Relaxed surfaces of HfSe2Br2 (C2/m)

Miller indices refer to the conventional cell with roughly a = 6.8 Å, b = 12.5 Å, c = 7.6 Å, beta = 109.1°. A slab's termination, or an adsorbate's site, needn't be the most stable one. Unless it was free, the lattice is the bulk crystal's, which may come from another functional.

A (001) slab (8 Br, 4 Hf and 8 Se atoms), relaxed in r2SCAN+rVV10:
20
Lattice="6.7135 0 0 3.3568 6.1929 0 0 0 25.7959" pbc="T T F"
Se 4.09 0 7.502
Br 6.293 2.633 8.058
Br 2.936 3.56 8.058
Se 2.205 0 8.879
Hf 4.146 1.739 9.637
Hf 7.503 4.454 9.637
Se 6.091 0 10.407
Br 1.996 2.638 11.204
Br 5.353 3.555 11.204
Se 4.2 0 11.781
Se 1.521 0 14.015
Br 3.725 2.638 14.592
Br 7.081 3.555 14.592
Se 6.344 0 15.389
Hf 1.575 1.739 16.159
Hf 4.932 4.454 16.159
Se 3.516 0 16.917
Br 6.142 2.633 17.738
Br 2.785 3.56 17.738
Se 1.631 0 18.294

A (001) slab with H added as an adsorbate (8 Br, 1 H, 4 Hf and 8 Se atoms, net moment 1 μB), relaxed in r2SCAN+rVV10 with the first 10 atoms held:
21
Lattice="6.7135 0 0 3.3568 6.1929 0 0 0 25.7959" pbc="T T F"
Se 4.09 0 6.252
Br 6.293 2.633 6.808
Br 2.936 3.56 6.808
Se 2.205 0 7.629
Hf 4.146 1.739 8.387
Hf 7.503 4.454 8.387
Se 6.091 0 9.157
Br 1.996 2.638 9.954
Br 5.353 3.555 9.954
Se 4.2 0 10.531
Se 1.72 0.001 12.791
H 5.64 0.009 12.845
Br 3.761 2.641 13.269
Br 7.118 3.554 13.27
Se 6.095 0.003 14.254
Hf 1.602 1.746 14.826
Hf 4.959 4.449 14.826
Se 3.536 0.002 15.771
Br 6.187 2.702 16.432
Br 2.829 3.495 16.43
Se 1.414 0.001 16.861

A (001) slab with H added as an adsorbate (8 Br, 1 H, 4 Hf and 8 Se atoms, net moment 1 μB), relaxed in r2SCAN+rVV10 with the first 10 atoms held:
21
Lattice="6.7135 0 0 3.3568 6.1929 0 0 0 25.7959" pbc="T T F"
Se 4.09 0 6.252
Br 6.293 2.633 6.808
Br 2.936 3.56 6.808
Se 2.205 0 7.629
Hf 4.146 1.739 8.387
Hf 7.503 4.454 8.387
Se 6.091 0 9.157
Br 1.996 2.638 9.954
Br 5.353 3.555 9.954
Se 4.2 0 10.531
Se 1.753 0.002 12.864
Br 3.695 2.708 13.313
Br 7.053 3.494 13.317
Se 6.334 0.004 13.961
Hf 1.57 1.746 14.903
Hf 4.925 4.449 14.903
Se 3.804 0.006 15.466
Br 6.139 2.648 16.485
Br 2.782 3.55 16.483
Se 1.445 0.001 16.918
H 4.233 0.021 16.873

A (11-2) slab (16 Br, 8 Hf and 16 Se atoms), relaxed in r2SCAN+rVV10:
40
Lattice="7.0441 0 0 1.8697 11.5552 0 0 0 28.4611" pbc="T T F"
Se 3.739 5.875 7.48
Br 7.22 5.198 7.639
Br 1.417 1.864 8.396
Se 4.784 2.995 9.035
Hf 2.274 4.134 9.026
Br 6.402 8.036 9.442
Se 2.971 6.75 9.517
Hf 5.372 5.545 9.708
Se 7.668 11.044 10.783
Br 3.988 10.167 10.855
Br 7.531 4.502 11.01
Se 3.897 3.626 11.107
Hf 6.158 9.101 12.037
Se 1.57 7.94 12.163
Br 5.121 6.632 12.278
Br 1.341 1.372 12.84
Se 4.895 0.061 12.859
Hf 2.172 10.459 12.989
Se 2.594 4.315 14.218
Se 7.716 8.51 14.243
Br 4.347 9.41 14.164
Br 5.964 3.415 14.297
Hf 1.094 2.366 15.472
Se 3.546 1.209 15.602
Br 1.925 11.453 15.621
Br 5.19 6.193 16.183
Se 1.697 4.886 16.298
Hf 4.153 3.724 16.424
Se 6.413 9.199 17.354
Br 2.78 8.323 17.451
Br 6.323 2.658 17.607
Se 2.643 1.781 17.678
Hf 4.939 7.28 18.753
Se 7.34 6.075 18.944
Br 3.909 4.789 19.019
Hf 8.036 8.691 19.436
Se 5.527 9.83 19.426
Br 1.85 10.961 20.065
Br 3.091 7.627 20.822
Se 6.572 6.95 20.981

A (111) slab (16 Br, 8 Hf and 16 Se atoms), relaxed in r2SCAN+rVV10:
40
Lattice="7.0441 0 0 -2.6209 10.4396 0 0 0 31.933" pbc="T T F"
Br 2.719 3.234 8.059
Se 2.53 10.372 8.689
Se 6.044 2.091 8.813
Br -0.872 10.165 9.51
Hf 3.534 1.721 9.877
Hf 6.626 0.589 10.967
Br 3.756 8.231 11.156
Br 1.43 2.636 11.349
Se 4.991 2.579 12.045
Se 4.228 0.362 12.174
Se -0.726 5.735 12.422
Se 0.173 7.894 12.459
Br 2.948 5.57 13.27
Br 0.613 0.026 13.389
Hf 4.764 7.685 13.603
Hf 0.777 6.387 14.642
Br 0.535 3.6 14.869
Br 2.592 8.51 14.952
Se 5.362 6.176 15.786
Se -0.778 8.331 15.827
Se 3.121 1.132 16.106
Se 4.024 3.287 16.147
Br 6.794 0.953 16.981
Br 1.808 5.863 17.064
Hf 1.566 3.076 17.291
Hf 4.623 1.778 18.33
Br 1.73 9.437 18.544
Br -0.606 3.892 18.663
Se 2.169 1.569 19.474
Se 3.069 3.728 19.511
Se -1.885 9.101 19.759
Se 4.396 6.884 19.888
Br 0.913 6.827 20.584
Br 5.631 1.232 20.777
Hf 2.76 8.874 20.966
Hf -1.191 7.742 22.056
Br 0.594 9.738 22.423
Se 3.343 7.372 23.12
Se 4.236 9.53 23.244
Br -0.377 6.229 23.874

A (101) slab (24 Br, 12 Hf and 24 Se atoms), relaxed in r2SCAN+rVV10:
60
Lattice="12.3858 0 0 0 11.338 0 0 0 28.5919" pbc="T T F"
Se 6.193 9.487 7.58
Se 6.193 7.152 7.758
Br 2.631 7.381 8.059
Br 9.755 7.381 8.059
Br 3.507 10.934 9.314
Br 8.878 10.934 9.314
Hf 4.466 8.42 9.413
Hf 7.92 8.42 9.413
Se 0 0.745 9.612
Se 0 9.748 9.671
Se 6.193 7.052 11.118
Br 2.61 2.3 11.331
Br 9.776 2.3 11.331
Se 6.193 9.406 11.297
Hf 1.734 10.945 11.4
Hf 10.651 10.945 11.4
Se 6.193 3.607 11.527
Br 2.73 8.332 11.499
Br 9.656 8.332 11.499
Se 6.193 1.267 11.571
Se 0 0.762 13.141
Se 0 9.761 13.182
Hf 4.445 2.413 13.31
Hf 7.941 2.413 13.31
Br 3.539 5.061 13.264
Br 8.847 5.061 13.264
Br 3.565 11.098 13.363
Br 8.821 11.098 13.363
Se 0 6.319 13.504
Se 0 3.982 13.552
Se 6.193 3.571 15.04
Se 6.193 1.234 15.088
Br 2.628 7.793 15.229
Br 9.757 7.793 15.229
Br 2.654 2.492 15.328
Br 9.732 2.492 15.328
Hf 1.748 5.14 15.282
Hf 10.638 5.14 15.282
Se 6.193 9.13 15.41
Se 6.193 6.791 15.451
Se 0 6.286 17.021
Se 0 3.946 17.065
Br 3.463 10.559 17.093
Br 8.923 10.559 17.093
Hf 4.459 7.946 17.192
Hf 7.927 7.946 17.192
Br 3.583 5.253 17.261
Br 8.803 5.253 17.261
Se 0 9.485 17.295
Se 0 0.501 17.474
Se 6.193 9.143 18.92
Se 6.193 6.808 18.98
Hf 1.727 10.471 19.179
Hf 10.659 10.471 19.179
Br 2.685 7.957 19.278
Br 9.7 7.957 19.278
Br 3.562 0.172 20.533
Br 8.824 0.172 20.533
Se 0 0.401 20.834
Se 0 9.404 21.012
